Relaxed structures from a DFT study of Ti substituting for Si at the metastable form of the coincidence interface of C54 TiSi2(001) with N-terminated TiN(111)

They can include metastable forms and reference structures, such as a clean host or a free molecule. Learned potentials proposed many of the starting structures, and made any amorphous part.

A periodic cell (N76Si79Ti98), relaxed in r2SCAN with the first 59 atoms held:
253
Lattice="11.873 4.1324 0 2.3153 12.3972 0 0.2345 0.0124 21.0248" pbc="T T T"
Ti 6.356 7.856 17.347
Ti 3.435 8.077 17.347
Ti 5.11 10.427 17.323
Ti 6.681 12.847 17.29
Ti 1.513 0.639 17.364
Ti 5.979 2.877 17.383
Ti 3.102 3.053 17.412
Ti 10.534 5.026 17.408
Ti 7.616 5.262 17.356
Ti 4.733 5.464 17.391
Ti 12.098 7.407 17.391
Ti 9.21 7.651 17.359
Ti 10.799 10.035 17.421
Ti 7.928 10.238 17.39
Ti 2.23 10.663 17.45
Ti 9.538 12.677 17.424
Ti 11.206 15.053 17.409
Ti 1.791 5.681 17.458
Ti 12.423 12.433 17.457
N 4.486 2.087 18.432
N 7.726 6.929 18.438
N 1.609 2.26 18.488
N 6.113 4.529 18.548
N 10.602 6.675 18.456
N 1.984 7.333 18.47
N 6.452 9.472 18.51
N 5.291 12.108 18.544
N 3.703 9.65 18.623
N 10.833 11.763 18.592
N 7.948 11.984 18.611
N 9.711 14.342 18.601
N 14.264 16.41 18.648
N 9.004 4.4 18.669
N 12.093 9.033 18.698
N 9.258 9.31 18.657
N 12.606 14.183 18.709
N 4.814 7.095 19.03
N 3.217 4.712 19.062
Si 6.618 12.36 19.894
Si 4.128 8.533 19.989
Ti 9.077 11.016 20.009
Ti 4.155 11.219 19.973
Si 8.97 5.514 20.142
Si 1.839 1.852 20.22
Ti 4.311 2.91 20.194
Si 4.253 5.746 20.193
Ti 6.744 7.011 20.166
Ti 11.431 7.12 20.215
Si 9.136 8.355 20.225
Si 6.536 9.832 20.239
Si 9.004 14.188 20.235
Ti 11.276 15.274 20.156
Si 6.627 4.293 20.251
Si 11.645 4.557 20.297
Si 11.561 9.672 20.328
Si 11.361 12.067 20.288
Si 13.204 13.62 20.29
Si 1.997 4.238 20.426
Ti 1.834 7.019 20.368
Ti 2.793 9.069 1.207
Si 7.555 11.807 1.221
Ti 5.247 13.253 1.19
Ti 5.229 4.996 1.3
Ti 9.983 4.956 1.295
Si 5.196 7.712 1.308
Ti 7.585 9.07 1.252
Si 5.211 10.579 1.277
Si 2.771 11.783 1.29
Ti 9.939 13.203 1.25
Si 12.341 14.685 1.342
Si 0.552 2.274 1.429
Si 5.273 2.257 1.392
Si 2.889 3.589 1.407
Si 7.559 3.554 1.365
Si 2.917 6.337 1.376
Si 7.68 6.373 1.376
Si 9.947 7.656 1.409
Si 9.972 10.435 1.352
Ti 12.397 9.088 1.461
Si 12.282 11.761 1.506
Si 2.801 7.731 3.445
Ti 5.209 9.123 3.399
Si 2.862 10.487 3.436
Si 7.627 10.497 3.398
Si 5.147 11.858 3.382
Ti 7.567 13.205 3.432
Ti 0.472 0.809 3.465
Si 2.893 2.191 3.455
Si 5.198 3.582 3.475
Si 9.939 3.58 3.506
Ti 2.851 4.976 3.506
Ti 7.607 4.959 3.504
Si 10.019 6.345 3.511
Si 5.273 6.394 3.463
Si 7.59 7.699 3.469
Si 12.302 7.677 3.548
Ti 9.982 9.085 3.512
Si 9.91 11.822 3.459
Ti 12.308 13.26 3.479
Si 9.975 14.614 3.461
Si 12.374 10.491 3.562
Si 6.435 8.44 5.535
Si 3.996 9.774 5.548
Ti 6.386 11.208 5.526
Si 4.061 12.591 5.544
Si 4.06 1.529 5.589
Ti 1.705 2.929 5.617
Ti 6.421 2.917 5.602
Si 4.097 4.34 5.627
Si 8.837 4.267 5.635
Si 1.63 5.627 5.637
Si 6.36 5.612 5.636
Ti 4.019 7.069 5.61
Si 1.684 8.477 5.58
Si 8.73 9.809 5.58
Ti 11.125 11.178 5.644
Si 8.795 12.609 5.633
Si 11.074 13.887 5.649
Ti 13.53 15.306 5.641
Si 11.185 5.639 5.675
Ti 8.797 7.021 5.665
Si 11.162 8.46 5.716
Si 1.767 1.519 7.643
Ti 1.653 7.127 7.643
Si 6.379 9.792 7.595
Ti 4.082 11.167 7.639
Ti 4.048 2.943 7.741
Si 3.834 5.677 7.746
Ti 6.337 7.054 7.694
Si 8.494 8.483 7.692
Si 1.619 4.219 7.813
Si 11.338 4.288 7.814
Si 8.819 5.514 7.831
Ti 11.122 7.066 7.833
Si 4.101 8.441 7.804
Ti 8.709 11.134 7.772
Si 6.433 12.585 7.778
Si 11.086 12.573 7.777
Si 8.696 13.918 7.811
Ti 11.098 15.286 7.812
Si 6.466 4.303 7.866
Si 11.39 9.882 7.883
Si 13.373 13.926 7.851
Si 7.954 6.89 9.544
Si 9.712 9.287 9.461
Si 3.206 9.792 9.525
Si 5.838 11.008 9.689
Si 5.627 8.104 9.823
Ti 4.972 5.416 9.948
Ti 3.745 12.843 9.875
Ti 10.395 5.026 10.036
Ti 1.851 5.691 9.964
Si 9.419 11.87 10.023
Ti 12.436 12.535 9.993
Ti 6.043 2.814 10.063
Si 3.231 3.04 10.117
Si 12.049 7.408 10.164
Si 11.191 15.068 10.294
N 6.226 9.518 10.775
N 1.663 2.409 10.939
N 3.283 4.667 11.039
N 4.907 7.124 11.116
N 1.884 7.325 11.107
N 12.273 8.953 11.101
N 10.859 11.762 11.086
N 5.214 12.063 11.074
N 4.461 2.173 11.173
N 11.845 4.114 11.153
N 9.008 4.211 11.248
N 6.15 4.472 11.197
N 10.734 6.675 11.208
N 7.794 6.905 11.242
N 9.398 9.275 11.184
N 3.481 9.696 11.23
N 8.167 11.915 11.244
N 12.452 14.131 11.231
N 9.763 14.351 11.206
Ti 3.294 6.433 12.3
Ti 7.881 8.593 12.322
Ti 12.269 10.712 12.35
Ti 6.605 11.193 12.316
Ti 3.658 11.383 12.346
Ti 3.061 1.341 12.367
Ti 9.164 5.965 12.395
Ti 6.263 6.148 12.394
Ti 10.743 8.337 12.403
Ti 4.913 8.789 12.378
Ti 2.012 8.946 12.36
Ti 8.178 13.574 12.374
Ti 7.483 3.641 12.456
Ti 4.608 3.835 12.467
Ti 1.784 4.034 12.464
Ti 12.034 5.714 12.479
Ti 9.487 10.936 12.458
Ti 10.997 13.366 12.502
Ti 12.771 15.741 12.452
N 1.53 0.653 13.632
N 4.719 5.484 13.633
N 1.842 5.682 13.629
N 9.223 7.642 13.623
N 6.341 7.857 13.589
N 3.433 8.054 13.614
N 7.943 10.225 13.606
N 5.073 10.439 13.583
N 6.698 12.838 13.615
N 6 2.852 13.659
N 3.115 3.043 13.654
N 10.528 5.022 13.661
N 7.642 5.258 13.673
N 12.137 7.421 13.655
N 10.844 10.007 13.676
N 2.206 10.636 13.66
N 12.424 12.387 13.656
N 9.56 12.63 13.69
N 11.208 15.028 13.704
Ti 7.707 6.911 14.849
Ti 8.068 11.894 14.838
Ti 5.178 12.094 14.824
Ti 4.491 2.151 14.875
Ti 1.624 2.345 14.9
Ti 9.022 4.295 14.899
Ti 6.119 4.516 14.941
Ti 3.24 4.74 14.909
Ti 10.626 6.691 14.903
Ti 4.843 7.104 14.854
Ti 1.959 7.304 14.915
Ti 12.222 9.081 14.906
Ti 9.334 9.305 14.874
Ti 6.453 9.504 14.861
Ti 3.575 9.725 14.877
Ti 12.587 14.062 14.935
Ti 9.698 14.308 14.929
Ti 14.203 16.462 14.927
Ti 10.963 11.68 14.956
N 2.996 1.4 16.1
N 7.514 3.575 16.149
N 12.007 5.74 16.138
N 9.123 5.97 16.137
N 6.208 6.181 16.134
N 10.721 8.38 16.142
N 7.825 8.575 16.102
N 4.96 8.765 16.087
N 6.577 11.167 16.07
N 3.709 11.371 16.142
N 8.187 13.589 16.109
N 4.6 3.806 16.151
N 1.736 4.016 16.158
N 3.336 6.387 16.168
N 2.074 8.99 16.163
N 12.331 10.745 16.193
N 9.429 10.98 16.167
N 11.066 13.368 16.178
N 12.714 15.737 16.172

A periodic cell (N76Si79Ti98), relaxed in r2SCAN with the first 59 atoms held:
253
Lattice="11.873 4.1324 0 2.3153 12.3972 0 0.2345 0.0124 21.0248" pbc="T T T"
Ti 6.356 7.856 17.347
Ti 3.435 8.077 17.347
Ti 5.11 10.427 17.323
Ti 6.681 12.847 17.29
Ti 1.513 0.639 17.364
Ti 5.979 2.877 17.383
Ti 3.102 3.053 17.412
Ti 10.534 5.026 17.408
Ti 7.616 5.262 17.356
Ti 4.733 5.464 17.391
Ti 12.098 7.407 17.391
Ti 9.21 7.651 17.359
Ti 10.799 10.035 17.421
Ti 7.928 10.238 17.39
Ti 2.23 10.663 17.45
Ti 9.538 12.677 17.424
Ti 11.206 15.053 17.409
Ti 1.791 5.681 17.458
Ti 12.423 12.433 17.457
N 4.486 2.087 18.432
N 7.726 6.929 18.438
N 1.609 2.26 18.488
N 6.113 4.529 18.548
N 10.602 6.675 18.456
N 1.984 7.333 18.47
N 6.452 9.472 18.51
N 5.291 12.108 18.544
N 3.703 9.65 18.623
N 10.833 11.763 18.592
N 7.948 11.984 18.611
N 9.711 14.342 18.601
N 14.264 16.41 18.648
N 9.004 4.4 18.669
N 12.093 9.033 18.698
N 9.258 9.31 18.657
N 12.606 14.183 18.709
N 4.814 7.095 19.03
N 3.217 4.712 19.062
Si 6.618 12.36 19.894
Si 4.128 8.533 19.989
Ti 9.077 11.016 20.009
Ti 4.155 11.219 19.973
Si 8.97 5.514 20.142
Si 1.839 1.852 20.22
Ti 4.311 2.91 20.194
Si 4.253 5.746 20.193
Ti 6.744 7.011 20.166
Ti 11.431 7.12 20.215
Si 9.136 8.355 20.225
Si 6.536 9.832 20.239
Si 9.004 14.188 20.235
Ti 11.276 15.274 20.156
Si 6.627 4.293 20.251
Si 11.645 4.557 20.297
Si 11.561 9.672 20.328
Si 11.361 12.067 20.288
Si 13.204 13.62 20.29
Si 1.997 4.238 20.426
Ti 1.834 7.019 20.368
Ti 2.777 9.043 1.2
Si 7.537 11.77 1.229
Ti 5.228 13.216 1.195
Ti 9.921 13.167 1.25
Ti 9.966 4.921 1.296
Ti 5.213 4.955 1.287
Si 5.184 7.685 1.287
Ti 7.572 9.042 1.254
Si 5.198 10.549 1.28
Si 2.752 11.751 1.29
Si 0.535 2.238 1.426
Si 5.258 2.209 1.385
Si 2.872 3.55 1.403
Si 7.543 3.511 1.362
Si 2.899 6.3 1.365
Si 7.665 6.344 1.371
Si 9.937 7.626 1.408
Si 9.96 10.401 1.356
Si 12.327 14.653 1.351
Ti 12.381 9.056 1.458
Si 12.264 11.728 1.506
Si 5.269 6.34 3.415
Si 2.769 7.701 3.413
Ti 5.178 9.078 3.386
Si 2.842 10.45 3.446
Si 7.6 10.46 3.425
Si 5.132 11.802 3.4
Ti 7.553 13.163 3.438
Ti 0.46 0.766 3.464
Si 2.87 2.142 3.454
Si 5.197 3.534 3.459
Si 9.923 3.536 3.517
Ti 2.835 4.936 3.491
Ti 7.605 4.914 3.49
Si 9.999 6.3 3.505
Si 12.291 7.634 3.536
Si 7.572 7.661 3.463
Ti 9.955 9.045 3.52
Si 9.88 11.779 3.457
Ti 12.281 13.214 3.486
Si 9.965 14.569 3.462
Si 12.347 10.444 3.564
Ti 3.991 6.974 5.497
Si 6.374 8.378 5.517
Si 4.029 1.468 5.574
Ti 6.403 2.849 5.594
Ti 1.675 2.862 5.611
Si 4.068 4.242 5.583
Si 1.604 5.544 5.639
Si 6.337 5.553 5.59
Si 1.639 8.343 5.587
Si 3.96 9.665 5.557
Si 8.693 9.721 5.615
Ti 6.342 11.123 5.587
Ti 11.083 11.117 5.636
Si 4.016 12.508 5.55
Si 8.809 4.225 5.653
Si 11.163 5.573 5.663
Ti 8.765 6.961 5.657
Si 11.146 8.377 5.688
Si 8.761 12.546 5.65
Si 11.043 13.813 5.657
Ti 13.493 15.21 5.664
Si 1.723 1.448 7.614
Si 3.908 5.609 7.621
Ti 6.264 6.991 7.627
Ti 4.094 11.077 7.646
Ti 4.022 2.889 7.72
Ti 1.616 6.915 7.727
Si 3.9 8.272 7.662
Si 6.374 9.637 7.66
Si 6.455 4.25 7.835
Si 11.304 4.221 7.798
Ti 11.148 6.991 7.81
Si 8.502 8.338 7.756
Si 11.312 9.732 7.786
Ti 8.651 11.076 7.791
Si 11.072 12.484 7.805
Si 6.382 12.577 7.787
Si 13.414 13.709 7.82
Si 8.67 13.87 7.829
Ti 11.107 15.225 7.802
Si 1.636 4.201 7.906
Si 8.808 5.518 7.87
Si 9.669 9.32 9.459
Si 7.657 6.792 9.576
Si 3.022 10.171 9.6
Si 6.08 11.068 9.745
Ti 5.187 8.577 9.829
Ti 4.971 5.564 9.906
Ti 3.79 12.848 9.861
Ti 10.396 5.046 10.023
Si 9.428 11.876 10.007
Ti 12.445 12.511 10.017
Ti 6.029 2.859 10.057
Si 3.189 3.11 10.085
Si 1.762 5.779 10.101
Si 12.079 7.428 10.148
Si 11.194 15.08 10.287
N 1.664 2.437 10.934
N 3.155 4.766 10.912
N 6.401 9.657 11.016
N 11.853 4.111 11.13
N 12.347 9.006 11.055
N 3.584 9.616 11.123
N 10.863 11.775 11.085
N 5.252 12.096 11.076
N 4.438 2.25 11.155
N 9.012 4.233 11.234
N 6.11 4.522 11.167
N 10.749 6.717 11.181
N 4.865 7.126 11.173
N 1.879 7.258 11.161
N 9.417 9.289 11.184
N 8.183 11.967 11.242
N 12.467 14.141 11.217
N 9.762 14.387 11.193
N 7.793 6.916 11.258
Ti 7.849 8.644 12.271
Ti 6.629 11.222 12.344
Ti 3.689 11.394 12.319
Ti 3.066 1.366 12.351
Ti 7.487 3.673 12.444
Ti 9.169 5.986 12.384
Ti 6.239 6.175 12.383
Ti 3.319 6.456 12.372
Ti 10.718 8.346 12.41
Ti 4.949 8.786 12.44
Ti 2.043 8.983 12.368
Ti 12.25 10.758 12.421
Ti 8.183 13.621 12.367
Ti 12.788 15.748 12.434
Ti 4.615 3.851 12.479
Ti 1.753 4.035 12.507
Ti 12.048 5.719 12.452
Ti 9.491 10.971 12.46
Ti 11.003 13.386 12.493
N 1.537 0.66 13.623
N 5.998 2.882 13.649
N 3.115 3.064 13.644
N 10.534 5.032 13.65
N 4.722 5.497 13.647
N 1.836 5.689 13.65
N 12.129 7.427 13.649
N 9.227 7.654 13.616
N 6.355 7.87 13.61
N 3.436 8.064 13.641
N 7.95 10.241 13.614
N 5.081 10.467 13.609
N 2.221 10.646 13.649
N 6.701 12.879 13.626
N 7.643 5.277 13.666
N 10.836 10.017 13.686
N 12.432 12.408 13.654
N 9.562 12.656 13.688
N 11.209 15.05 13.692
Ti 7.725 6.922 14.846
Ti 8.075 11.921 14.846
Ti 5.18 12.118 14.834
Ti 4.488 2.175 14.872
Ti 1.629 2.361 14.89
Ti 9.028 4.304 14.9
Ti 6.116 4.535 14.932
Ti 3.239 4.751 14.915
Ti 10.644 6.7 14.895
Ti 4.842 7.108 14.872
Ti 1.956 7.309 14.923
Ti 12.22 9.086 14.912
Ti 9.339 9.318 14.872
Ti 6.463 9.519 14.875
Ti 3.575 9.728 14.878
Ti 12.588 14.067 14.918
Ti 9.694 14.326 14.918
Ti 14.206 16.46 14.906
Ti 10.96 11.693 14.965
N 2.997 1.41 16.102
N 7.514 3.585 16.144
N 12.012 5.735 16.133
N 9.13 5.975 16.132
N 6.215 6.188 16.136
N 10.721 8.383 16.144
N 7.829 8.58 16.106
N 4.963 8.773 16.093
N 6.58 11.178 16.071
N 3.711 11.375 16.138
N 8.187 13.602 16.11
N 4.601 3.819 16.157
N 1.734 4.02 16.16
N 3.334 6.393 16.175
N 2.073 8.995 16.163
N 12.328 10.751 16.196
N 9.428 10.989 16.168
N 11.064 13.38 16.174
N 12.717 15.74 16.168

A periodic cell (N76Si79Ti98), relaxed in r2SCAN with the first 59 atoms held:
253
Lattice="11.873 4.1324 0 2.3153 12.3972 0 0.2345 0.0124 21.0248" pbc="T T T"
Ti 6.356 7.856 17.347
Ti 3.435 8.077 17.347
Ti 5.11 10.427 17.323
Ti 6.681 12.847 17.29
Ti 1.513 0.639 17.364
Ti 5.979 2.877 17.383
Ti 3.102 3.053 17.412
Ti 10.534 5.026 17.408
Ti 7.616 5.262 17.356
Ti 4.733 5.464 17.391
Ti 12.098 7.407 17.391
Ti 9.21 7.651 17.359
Ti 10.799 10.035 17.421
Ti 7.928 10.238 17.39
Ti 2.23 10.663 17.45
Ti 9.538 12.677 17.424
Ti 11.206 15.053 17.409
Ti 1.791 5.681 17.458
Ti 12.423 12.433 17.457
N 4.486 2.087 18.432
N 7.726 6.929 18.438
N 1.609 2.26 18.488
N 6.113 4.529 18.548
N 10.602 6.675 18.456
N 1.984 7.333 18.47
N 6.452 9.472 18.51
N 5.291 12.108 18.544
N 3.703 9.65 18.623
N 10.833 11.763 18.592
N 7.948 11.984 18.611
N 9.711 14.342 18.601
N 14.264 16.41 18.648
N 9.004 4.4 18.669
N 12.093 9.033 18.698
N 9.258 9.31 18.657
N 12.606 14.183 18.709
N 4.814 7.095 19.03
N 3.217 4.712 19.062
Si 6.618 12.36 19.894
Si 4.128 8.533 19.989
Ti 9.077 11.016 20.009
Ti 4.155 11.219 19.973
Si 8.97 5.514 20.142
Si 1.839 1.852 20.22
Ti 4.311 2.91 20.194
Si 4.253 5.746 20.193
Ti 6.744 7.011 20.166
Ti 11.431 7.12 20.215
Si 9.136 8.355 20.225
Si 6.536 9.832 20.239
Si 9.004 14.188 20.235
Ti 11.276 15.274 20.156
Si 6.627 4.293 20.251
Si 11.645 4.557 20.297
Si 11.561 9.672 20.328
Si 11.361 12.067 20.288
Si 13.204 13.62 20.29
Si 1.997 4.238 20.426
Ti 1.834 7.019 20.368
Ti 2.787 9.048 1.208
Si 7.548 11.79 1.218
Ti 5.237 13.23 1.185
Ti 9.929 13.181 1.248
Ti 9.976 4.93 1.292
Ti 5.222 4.975 1.3
Si 5.191 7.693 1.307
Ti 7.579 9.051 1.252
Si 5.206 10.556 1.279
Si 2.761 11.754 1.283
Si 5.264 2.229 1.385
Si 0.541 2.255 1.421
Si 7.552 3.526 1.367
Si 2.883 3.571 1.405
Si 2.91 6.323 1.379
Si 7.671 6.352 1.373
Si 9.944 7.636 1.401
Si 9.968 10.42 1.35
Si 12.333 14.656 1.351
Ti 12.391 9.074 1.458
Si 12.274 11.747 1.514
Ti 0.474 0.778 3.446
Si 2.886 2.158 3.446
Ti 5.203 9.097 3.401
Si 2.863 10.458 3.441
Si 7.614 10.476 3.395
Si 5.135 11.829 3.385
Ti 7.566 13.18 3.432
Si 9.942 3.549 3.503
Si 5.21 3.55 3.464
Ti 7.609 4.929 3.5
Ti 2.843 4.954 3.505
Si 10.013 6.316 3.494
Si 5.268 6.362 3.46
Si 2.79 7.708 3.458
Si 7.586 7.674 3.468
Si 12.309 7.653 3.528
Ti 9.978 9.063 3.501
Si 9.909 11.798 3.461
Ti 12.314 13.227 3.505
Si 9.982 14.581 3.465
Si 12.374 10.469 3.57
Si 6.422 8.405 5.538
Ti 6.367 11.166 5.526
Si 4.053 12.564 5.547
Si 4.044 1.482 5.58
Ti 1.699 2.884 5.6
Ti 6.417 2.868 5.598
Si 8.827 4.212 5.634
Si 4.091 4.26 5.588
Si 6.359 5.571 5.63
Si 11.181 5.566 5.622
Ti 4.018 7.031 5.602
Si 1.685 8.405 5.646
Si 3.974 9.727 5.551
Si 8.714 9.782 5.561
Si 8.778 12.569 5.639
Ti 13.515 15.243 5.641
Si 1.627 5.583 5.662
Ti 8.793 6.976 5.657
Si 11.174 8.411 5.659
Ti 11.11 11.132 5.655
Si 11.065 13.831 5.664
Si 3.899 5.561 7.648
Si 6.368 9.759 7.599
Ti 4.068 11.134 7.639
Si 1.665 1.559 7.673
Ti 4.046 2.889 7.721
Ti 6.33 7.017 7.688
Ti 11.044 6.979 7.701
Si 8.485 8.462 7.659
Si 11.317 4.234 7.792
Si 6.446 4.264 7.849
Si 8.75 5.463 7.829
Ti 1.643 6.967 7.754
Si 4.091 8.382 7.827
Si 11.345 9.721 7.839
Ti 8.707 11.085 7.766
Si 11.095 12.509 7.812
Si 6.426 12.55 7.781
Si 8.69 13.875 7.828
Ti 11.094 15.235 7.812
Si 1.61 4.171 7.911
Si 13.372 13.843 7.854
Si 7.992 6.909 9.539
Si 9.648 9.278 9.477
Si 3.212 9.775 9.529
Si 5.847 10.987 9.688
Si 5.636 8.089 9.822
Ti 4.949 5.437 9.912
Ti 3.771 12.833 9.883
Ti 10.388 5.045 10.005
Si 9.43 11.871 10.017
Ti 12.445 12.521 10.027
Ti 6.045 2.832 10.06
Si 3.215 3.069 10.091
Si 1.764 5.803 10.1
Ti 12.13 7.47 10.079
Si 11.197 15.078 10.295
N 6.228 9.505 10.773
N 3.163 4.745 10.934
N 1.742 2.347 10.994
N 11.848 4.117 11.146
N 4.894 7.122 11.116
N 12.332 9.143 11.135
N 10.861 11.774 11.098
N 5.231 12.047 11.075
N 4.469 2.22 11.17
N 9.004 4.227 11.244
N 6.12 4.495 11.183
N 10.667 6.686 11.167
N 7.775 6.924 11.236
N 1.907 7.287 11.171
N 9.381 9.297 11.201
N 3.478 9.692 11.236
N 8.173 11.929 11.238
N 12.454 14.139 11.228
N 9.764 14.372 11.209
Ti 3.048 1.367 12.338
Ti 7.88 8.59 12.337
Ti 6.614 11.2 12.322
Ti 3.664 11.393 12.347
Ti 12.051 5.748 12.418
Ti 9.188 5.982 12.372
Ti 6.262 6.157 12.384
Ti 3.317 6.454 12.368
Ti 10.75 8.34 12.362
Ti 4.92 8.796 12.375
Ti 2.022 8.991 12.388
Ti 12.266 10.735 12.423
Ti 8.177 13.588 12.368
Ti 12.773 15.751 12.44
Ti 7.475 3.654 12.455
Ti 4.617 3.834 12.484
Ti 1.748 4.005 12.475
Ti 9.487 10.952 12.461
Ti 10.996 13.381 12.505
N 1.526 0.663 13.621
N 4.721 5.489 13.636
N 9.228 7.647 13.617
N 6.344 7.862 13.591
N 3.437 8.062 13.628
N 7.944 10.233 13.609
N 5.075 10.449 13.583
N 6.7 12.845 13.611
N 5.995 2.866 13.652
N 3.118 3.057 13.653
N 10.528 5.034 13.652
N 7.644 5.27 13.667
N 1.845 5.682 13.652
N 12.124 7.429 13.65
N 10.836 10.012 13.687
N 2.207 10.655 13.662
N 12.425 12.408 13.673
N 9.556 12.642 13.691
N 11.208 15.046 13.7
Ti 8.075 11.899 14.844
Ti 5.183 12.101 14.824
Ti 4.493 2.156 14.873
Ti 1.627 2.35 14.891
Ti 9.014 4.304 14.902
Ti 6.107 4.529 14.934
Ti 3.24 4.75 14.915
Ti 10.63 6.704 14.889
Ti 7.703 6.912 14.861
Ti 4.849 7.109 14.858
Ti 1.958 7.317 14.935
Ti 12.224 9.089 14.913
Ti 9.334 9.315 14.873
Ti 6.452 9.51 14.863
Ti 3.578 9.723 14.868
Ti 12.584 14.074 14.937
Ti 9.691 14.322 14.919
Ti 14.198 16.471 14.915
Ti 10.96 11.7 14.972
N 2.995 1.403 16.099
N 7.509 3.582 16.147
N 12.007 5.742 16.132
N 9.127 5.976 16.133
N 6.208 6.184 16.14
N 10.721 8.384 16.143
N 7.826 8.578 16.102
N 4.96 8.77 16.091
N 6.577 11.172 16.068
N 3.709 11.376 16.134
N 8.186 13.592 16.11
N 4.597 3.808 16.154
N 1.736 4.018 16.158
N 3.336 6.391 16.169
N 2.073 8.998 16.168
N 12.329 10.752 16.197
N 9.43 10.982 16.172
N 11.061 13.381 16.181
N 12.714 15.746 16.171
